Relaxed structures: P6/mmm NbAu2(11-20) on I-42m Cu2CdGeSe4(001)

3 cells of NbAu2(11-20) on 2 of Cu2CdGeSe4(001), with [1-100] along [110]; the film is strained by +1.0% and −0.8% in the plane and −0.1% along its normal. The learned potential PET-MAD placed the film on the substrate, for up to three pairs of terminations. DFT then relaxed up to 6 Å on each side of the interface, with the rest of the substrate held and the rest of the film rigid, and the same atoms of each slab alone.

The interface (30 Au, 8 Cd, 16 Cu, 8 Ge, 15 Nb and 32 Se atoms), relaxed in r2SCAN+rVV10:
109
Lattice="5.754 5.754 0 -5.754 5.754 0 0 0 44.8" pbc="T T F"
Cu -2.875 5.766 6.61
Cu 2.879 5.766 6.61
Se -1.153 1.435 6.665
Se 1.166 4.33 6.663
Se -1.153 7.189 6.665
Se 1.166 10.084 6.663
Cd 2.874 2.876 8.118
Cd 2.874 8.63 8.118
Ge -0.001 5.752 8.191
Ge 5.753 5.752 8.191
Se -1.341 4.424 9.679
Se 4.413 4.424 9.679
Se -4.416 7.083 9.679
Se 1.338 7.083 9.679
Cu 0 2.877 10.929
Cu -2.877 5.754 10.929
Cu 2.877 5.754 10.929
Cu 0 8.631 10.929
Se -1.55 1.55 12.192
Se -4.204 4.204 12.192
Se 1.55 4.204 12.192
Se -1.55 7.304 12.192
Cd 0 0 13.688
Ge -2.877 2.877 13.688
Ge 2.877 2.877 13.688
Cd 0 5.754 13.688
Se 1.55 1.55 15.184
Se -1.55 4.204 15.184
Se 4.204 4.204 15.184
Se 1.55 7.304 15.184
Cu 0 2.877 16.447
Cu -2.877 5.754 16.447
Cu 2.877 5.754 16.447
Cu 0 8.631 16.447
Se -1.327 1.327 17.711
Se -4.427 4.427 17.711
Se 1.327 4.427 17.711
Se -1.327 7.081 17.711
Ge 0 0 19.207
Cd -2.877 2.877 19.207
Cd 2.877 2.877 19.207
Ge 0 5.754 19.207
Se 1.327 1.327 20.703
Se -1.327 4.427 20.703
Se 4.427 4.427 20.703
Se 1.327 7.081 20.703
Cu -0.093 2.792 21.996
Cu 2.838 5.719 21.966
Cu -2.82 5.801 21.961
Cu 0.052 8.679 21.956
Se 1.572 4.087 23.169
Se -4.199 4.306 23.221
Se -1.461 7.332 23.215
Se 4.07 7.289 23.316
Cd -0.028 5.616 24.556
Cd 0.185 0.291 24.675
Ge -2.441 9.021 24.738
Ge 2.561 8.537 24.835
Se -1.611 4.161 26.145
Se -3.654 7.312 26.136
Cu 0.106 2.652 26.585
Cu 1.275 8.03 26.747
Se -0.442 9.975 26.847
Se 1.926 5.325 26.951
Au -3.09 3.74 28.716
Au -2.999 7.688 28.658
Au -1.188 1.822 28.76
Au -4.96 5.721 28.844
Au -1.132 5.749 28.832
Au 0.777 3.784 28.888
Nb 3.68 4.846 28.878
Nb 1.691 6.707 29.02
Nb -0.169 8.577 28.954
Nb 0.717 1.883 31.082
Nb -3.082 5.676 31.053
Au -2.176 8.561 31.082
Au 1.727 8.637 31.148
Nb -1.129 3.833 31.161
Au 1.747 4.782 31.187
Au -0.19 6.697 31.186
Au 3.652 6.699 31.163
Au -0.238 10.491 31.167
Au -1.156 1.893 33.453
Au -3.074 3.811 33.453
Au 0.753 3.806 33.454
Nb 3.638 4.765 33.454
Au -4.992 5.729 33.453
Au -1.165 5.724 33.454
Nb 1.72 6.683 33.454
Au -3.083 7.642 33.454
Nb -0.198 8.601 33.454
Au 1.711 4.761 35.743
Au -0.207 6.679 35.743
Au 3.641 6.695 35.745
Au -2.125 8.597 35.743
Au 1.723 8.613 35.745
Au -0.195 10.531 35.745
Nb 0.765 1.89 35.856
Nb -1.153 3.808 35.856
Nb -3.071 5.726 35.856
Nb 3.636 4.769 37.892
Nb 1.718 6.687 37.892
Nb -0.2 8.605 37.892
Au -1.228 1.833 38.204
Au -3.146 3.751 38.204
Au 0.819 3.882 38.205
Au -5.064 5.669 38.204
Au -1.099 5.8 38.205
Au -3.016 7.718 38.205

The strained slab of P6/mmm NbAu2(11-20) alone (30 Au and 15 Nb atoms), relaxed in r2SCAN+rVV10:
45
Lattice="5.754 5.754 0 -5.754 5.754 0 0 0 23.04" pbc="T T F"
Au -1.186 1.853 6.791
Au -3.104 3.771 6.791
Au 0.841 3.878 6.791
Au -5.022 5.69 6.791
Au -1.077 5.796 6.791
Au -2.995 7.714 6.791
Nb 3.664 4.784 7.104
Nb 1.746 6.702 7.104
Nb -0.172 8.62 7.104
Nb 0.786 1.908 9.097
Nb -1.132 3.826 9.097
Nb -3.05 5.744 9.097
Au 1.738 4.775 9.229
Au -0.18 6.693 9.229
Au 3.672 6.71 9.229
Au -2.098 8.611 9.229
Au 1.754 8.628 9.229
Au -0.164 10.546 9.229
Au -1.13 1.912 11.52
Au -3.048 3.83 11.52
Au 0.78 3.825 11.52
Nb 3.664 4.783 11.521
Au -4.966 5.748 11.52
Au -1.138 5.742 11.52
Nb 1.746 6.701 11.521
Au -3.056 7.66 11.52
Nb -0.172 8.619 11.521
Au 1.738 4.779 13.809
Au -0.18 6.697 13.809
Au 3.667 6.713 13.811
Au -2.098 8.615 13.809
Au 1.749 8.631 13.811
Au -0.169 10.549 13.811
Nb 0.791 1.908 13.923
Nb -1.127 3.826 13.923
Nb -3.045 5.744 13.923
Nb 3.662 4.787 15.958
Nb 1.744 6.706 15.958
Nb -0.174 8.624 15.958
Au -1.202 1.851 16.27
Au -3.12 3.769 16.27
Au 0.846 3.901 16.272
Au -5.038 5.687 16.27
Au -1.072 5.819 16.272
Au -2.99 7.737 16.272
